Relaxed surfaces of TlSbGe3Te5 (Cm)

Miller indices refer to the conventional cell with roughly a = 14.4 Å, b = 4.3 Å, c = 11.0 Å, beta = 120.6°. A slab's termination, or an adsorbate's site, needn't be the most stable one. Unless it was free, the lattice is the bulk crystal's, which may come from another functional.

A (001) slab (6 Ge, 2 Sb, 10 Te and 2 Tl atoms), relaxed in r2SCAN+rVV10 with the first 10 atoms held:
20
Lattice="4.2575 0 0 -2.1288 7.3982 0 0 0 31.804" pbc="T T F"
Te 2.129 6.031 11.767
Ge 2.129 0.907 12.747
Te 0 2.623 13.523
Ge 2.129 5.101 14.453
Te 0 6.824 15.183
Ge 0 1.585 16.621
Te 2.129 3.31 17.158
Tl 0 5.62 18.228
Te 0 0.411 19.225
Sb 2.129 2.364 20.278
Ge 2.132 3.097 7.34
Te 0.002 4.845 7.686
Tl 2.131 7.272 8.712
Te 2.131 2.05 9.888
Sb 0 4.044 10.911
Te 0 4.35 21.197
Ge 2.124 6.658 22.213
Te 2.123 0.983 22.876
Ge -0.002 3.655 23.874
Te 2.126 5.321 24.614

A (010) slab (15 Ge, 5 Sb, 25 Te and 5 Tl atoms), relaxed in r2SCAN+rVV10:
50
Lattice="11.0111 0 0 3.3526 12.6602 0 0 0 22.9151" pbc="T T F"
Tl 10.762 0.151 6.808
Te 9.06 4.603 7.066
Te 4.717 7.573 7.14
Te 1.779 2.463 7.273
Te 8.699 12.589 7.329
Sb 7.242 10.292 7.365
Ge 7.3 2.695 7.483
Ge 3.456 5.271 7.52
Ge 10.874 7.832 7.519
Te 12.273 10.011 7.46
Tl 7.067 6.315 9.142
Te 5.145 11.174 9.138
Ge 3.467 1.43 9.218
Sb 10.955 3.734 9.154
Ge 3.437 8.812 9.18
Te 8.759 1.241 9.293
Te 5.132 3.731 9.301
Te 12.509 6.315 9.328
Ge 10.55 11.379 9.325
Te 8.931 8.896 9.373
Tl 10.974 0.022 11.458
Te 1.79 2.452 11.458
Ge 7.475 2.665 11.458
Te 8.986 4.847 11.458
Ge 3.697 5.134 11.458
Te 4.925 7.524 11.458
Ge 10.905 7.789 11.458
Te 12.201 10.028 11.458
Sb 7.11 10.371 11.458
Te 8.718 12.584 11.458
Te 8.931 8.896 13.542
Te 8.759 1.241 13.622
Te 5.132 3.731 13.614
Te 12.509 6.315 13.587
Ge 10.55 11.379 13.59
Ge 3.467 1.43 13.697
Ge 3.437 8.812 13.735
Sb 10.955 3.734 13.761
Tl 7.067 6.315 13.773
Te 5.145 11.174 13.777
Ge 7.3 2.695 15.432
Ge 3.456 5.271 15.395
Ge 10.874 7.832 15.396
Te 12.273 10.011 15.455
Te 1.779 2.463 15.642
Sb 7.242 10.292 15.55
Te 8.699 12.589 15.586
Te 9.06 4.603 15.849
Te 4.717 7.573 15.775
Tl 10.762 0.151 16.107

A (001) slab (6 Ge, 2 Sb, 10 Te and 2 Tl atoms), relaxed in r2SCAN+rVV10 with the first 10 atoms held:
20
Lattice="4.2575 0 0 -2.1288 7.3982 0 0 0 32.1722" pbc="T T F"
Te 0 2.623 11.916
Ge 2.129 5.101 12.846
Te 0 6.824 13.576
Ge 0 1.585 15.014
Te 2.129 3.31 15.551
Tl 0 5.62 16.621
Te 0 0.411 17.618
Sb 2.129 2.364 18.671
Te 0 4.332 19.582
Ge 2.129 6.606 20.562
Tl 2.137 7.314 7.174
Te 2.138 2.018 8.179
Sb 0.008 3.93 9.325
Te 2.136 5.971 10.12
Ge 2.131 0.869 11.049
Te 2.129 0.943 21.356
Ge -0.005 3.498 22.399
Te 2.123 5.205 23.046
Ge 2.13 0.362 24.121
Te 0.001 1.954 24.824

A (101) slab (12 Ge, 4 Sb, 20 Te and 4 Tl atoms), relaxed in r2SCAN+rVV10 with the first 10 atoms held:
40
Lattice="4.2575 0 0 0 22.5574 0 0 0 26.6445" pbc="T T F"
Ge 0 0.137 13.031
Te 2.129 11.568 13.118
Sb 0 13.737 13.124
Te 2.129 7.21 13.189
Ge 0 9.093 13.177
Te 2.129 15.952 13.265
Tl 0 18.357 13.256
Te 2.129 20.903 13.264
Te 2.129 2.7 13.436
Ge 0 4.57 13.38
Te 2.129 16.154 7.343
Ge 0 17.926 7.326
Te 0 13.944 10.13
Te 0 18.273 10.135
Tl 2.129 2.58 10.183
Ge 2.129 15.778 10.211
Te 0 0.108 10.282
Sb 2.129 20.42 10.33
Te 0 5.139 10.404
Te 0 9.42 10.361
Ge 2.129 11.272 10.419
Ge 2.129 6.906 10.464
Te 0 0.451 16.349
Te 0 9.408 16.289
Te 0 13.837 16.323
Te 0 4.96 16.415
Sb 2.129 7.089 16.385
Ge 2.129 15.676 16.42
Te 0 18.26 16.543
Ge 2.129 2.378 16.601
Ge 2.129 20.121 16.616
Tl 2.129 11.735 17.729
Ge 0 9.362 19.013
Sb 0 0.086 19.2
Te 2.129 15.953 19.247
Ge 0 17.733 19.272
Te 2.129 20.523 19.299
Te 2.129 2.352 19.443
Te 2.129 7.596 19.376
Tl 0 4.728 19.647

A (201) slab (18 Ge, 6 Sb, 30 Te and 6 Tl atoms), relaxed in r2SCAN+rVV10 with the first 22 atoms held:
60
Lattice="8.5151 0 0 2.1288 16.134 0 0 0 27.3605" pbc="T T F"
Ge 4.258 11.295 11.52
Ge 8.515 11.295 11.52
Te 2.129 9.449 11.893
Te 6.386 9.449 11.893
Ge 4.258 6.894 12.585
Ge 8.515 6.894 12.585
Te 2.129 5.07 12.999
Te 6.386 5.07 12.999
Ge 4.258 2.476 13.092
Ge 8.515 2.476 13.092
Te 2.129 0.763 13.664
Te 6.386 0.763 13.664
Tl 2.129 14.397 14.143
Tl 6.386 14.397 14.143
Te 4.258 12.037 14.613
Te 8.515 12.037 14.613
Sb 2.129 9.837 14.898
Sb 6.386 9.837 14.898
Te 4.258 7.707 15.308
Te 8.515 7.707 15.308
Ge 2.129 5.289 15.84
Ge 6.386 5.289 15.84
Ge 8.511 0.909 7.558
Te 4.199 15.329 7.743
Te 8.562 15.335 7.744
Ge 6.384 12.778 8.396
Ge 2.126 13.08 8.351
Te 4.251 11.04 8.738
Te 8.514 11.04 8.737
Ge 2.124 8.593 9.242
Ge 6.387 8.674 9.226
Te 4.264 6.885 9.495
Te 8.502 6.87 9.505
Tl 2.143 4.323 9.668
Tl 6.365 4.308 9.673
Te 8.516 1.907 10.243
Te 4.252 1.89 10.358
Sb 4.288 15.803 10.559
Sb 8.48 15.809 10.56
Te 2.123 13.659 11.026
Te 6.384 13.676 10.985
Te 8.513 3.403 16.134
Te 4.254 3.412 16.187
Ge 2.223 0.811 16.863
Ge 6.295 0.81 16.865
Ge 4.282 12.585 17.31
Ge 8.495 12.576 17.314
Te 6.386 15.137 17.335
Te 2.127 15.196 17.251
Te 6.379 10.839 17.88
Te 2.136 10.86 17.879
Tl 4.248 8.313 18.539
Tl 8.53 8.397 18.509
Te 2.084 5.926 18.9
Te 6.433 5.933 18.894
Sb 4.262 4.079 18.985
Sb 8.514 3.649 19.055
Te 2.097 1.612 19.604
Te 6.415 1.608 19.606
Ge 2.13 15.999 19.884
